Relaxed structures from a DFT study of atomic H adsorbed on GaAs(100)-(2×2), ending in As-S pairs

They can include metastable forms and reference structures, such as a clean host or a free molecule. Learned potentials proposed many of the starting structures, and made any amorphous part.

A slab (As36Ga32H5S4, net moment 1 μB), relaxed in r2SCAN+rVV10 with the first 36 atoms held:
77
Lattice="11.2952 0 0 0 11.2952 0 0 0 30" pbc="T T F"
H 3.928 4 5
H 10.191 4.471 5
H 9.575 9.648 5
H 4.544 10.119 5
As 6.583 0.917 6.046
As 1.889 1.906 6.046
As 0.935 6.565 6.046
As 7.536 7.554 6.046
As 3.643 3.648 6.442
As 10.476 4.823 6.442
As 9.291 9.296 6.442
As 4.828 10.471 6.442
Ga 2.82 0.202 7.57
Ga 5.652 2.622 7.57
Ga 0.201 2.829 7.589
Ga 2.623 5.642 7.589
Ga 8.467 5.849 7.57
Ga 0.004 8.27 7.57
Ga 5.848 8.477 7.589
Ga 8.271 11.29 7.589
As 9.883 1.412 8.9
As 7.059 4.236 8.859
As 4.236 7.059 8.9
As 1.412 9.883 8.859
As 4.236 1.412 9.121
As 9.883 7.059 9.121
As 1.412 4.236 9.159
As 7.059 9.883 9.159
Ga 0 0 10.432
Ga 5.648 0 10.432
Ga 2.824 2.824 10.432
Ga 8.471 2.824 10.432
Ga 0 5.648 10.432
Ga 5.648 5.648 10.432
Ga 2.824 8.471 10.432
Ga 8.471 8.471 10.432
As 7.04 1.456 11.847
As 4.276 4.188 11.841
As 7.102 7.008 11.84
As 1.376 7.088 11.845
As 4.173 9.938 11.837
As 9.939 9.851 11.842
As 1.453 1.363 11.851
As 9.821 4.29 11.851
Ga 8.535 0.039 13.142
Ga 11.273 2.823 13.108
Ga 2.809 5.608 13.14
Ga 5.625 8.47 13.082
Ga 5.656 2.833 13.372
Ga 8.45 5.641 13.42
Ga 0.018 8.487 13.371
Ga 2.814 11.277 13.418
As 4.23 7.051 14.418
As 7.068 9.889 14.383
As 9.928 1.446 14.529
As 1.38 4.192 14.495
As 4.274 1.405 14.859
As 7.004 4.243 14.893
As 9.875 7.113 14.856
As 1.416 9.843 14.895
Ga 0.188 5.63 16.046
Ga 8.239 8.604 16.049
Ga 5.882 11.177 16.035
Ga 11.271 0.183 16.118
Ga 8.487 2.633 16.073
Ga 2.641 2.848 16.093
Ga 5.515 5.878 16.076
Ga 2.939 8.236 16.062
S 3.672 4.777 17.23
S 4.786 9.34 17.212
S 9.333 10.437 17.229
S 9.899 4.227 17.28
As 7.672 0.78 17.578
As 2.028 6.432 17.579
As 6.437 7.694 17.568
As 1.277 1.56 17.675
H 10.812 3.324 17.747

A slab (As36Ga32H5S4, net moment 1 μB), relaxed in r2SCAN+rVV10 with the first 36 atoms held:
77
Lattice="11.2952 0 0 0 11.2952 0 0 0 30" pbc="T T F"
H 3.928 4 5
H 10.191 4.471 5
H 9.575 9.648 5
H 4.544 10.119 5
As 6.583 0.917 6.046
As 1.889 1.906 6.046
As 0.935 6.565 6.046
As 7.536 7.554 6.046
As 3.643 3.648 6.442
As 10.476 4.823 6.442
As 9.291 9.296 6.442
As 4.828 10.471 6.442
Ga 2.82 0.202 7.57
Ga 5.652 2.622 7.57
Ga 0.201 2.829 7.589
Ga 2.623 5.642 7.589
Ga 8.467 5.849 7.57
Ga 0.004 8.27 7.57
Ga 5.848 8.477 7.589
Ga 8.271 11.29 7.589
As 9.883 1.412 8.9
As 7.059 4.236 8.859
As 4.236 7.059 8.9
As 1.412 9.883 8.859
As 4.236 1.412 9.121
As 9.883 7.059 9.121
As 1.412 4.236 9.159
As 7.059 9.883 9.159
Ga 0 0 10.432
Ga 5.648 0 10.432
Ga 2.824 2.824 10.432
Ga 8.471 2.824 10.432
Ga 0 5.648 10.432
Ga 5.648 5.648 10.432
Ga 2.824 8.471 10.432
Ga 8.471 8.471 10.432
As 1.453 1.372 11.838
As 7.014 1.466 11.843
As 9.836 4.285 11.845
As 7.092 7.011 11.839
As 1.366 7.114 11.846
As 9.946 9.829 11.842
As 4.178 9.922 11.845
As 4.294 4.186 11.855
Ga 8.493 0.003 13.086
Ga 0.009 2.843 13.115
Ga 2.834 5.66 13.106
Ga 5.604 8.438 13.117
Ga 2.819 0.005 13.389
Ga 5.665 2.833 13.431
Ga 8.441 5.625 13.389
Ga 0.014 8.485 13.419
As 9.891 1.418 14.422
As 7.054 9.875 14.387
As 1.449 4.237 14.459
As 4.232 7.021 14.494
As 4.232 1.395 14.887
As 7.079 4.24 14.923
As 9.834 7.071 14.865
As 1.4 9.934 14.902
Ga 0.081 5.487 16.009
Ga 2.986 8.393 16.036
Ga 5.887 11.196 16.032
Ga 11.185 0.258 16.084
Ga 8.571 2.586 16.058
Ga 2.701 2.966 16.128
Ga 8.215 8.582 16.057
Ga 5.506 5.77 16.152
S 10.422 3.682 17.249
S 4.801 9.355 17.25
S 9.33 10.428 17.215
As 1.829 6.633 17.347
S 3.994 4.467 17.357
As 7.679 0.78 17.567
As 0.812 2.054 17.583
As 6.432 7.671 17.582
H 1.151 7.288 18.538
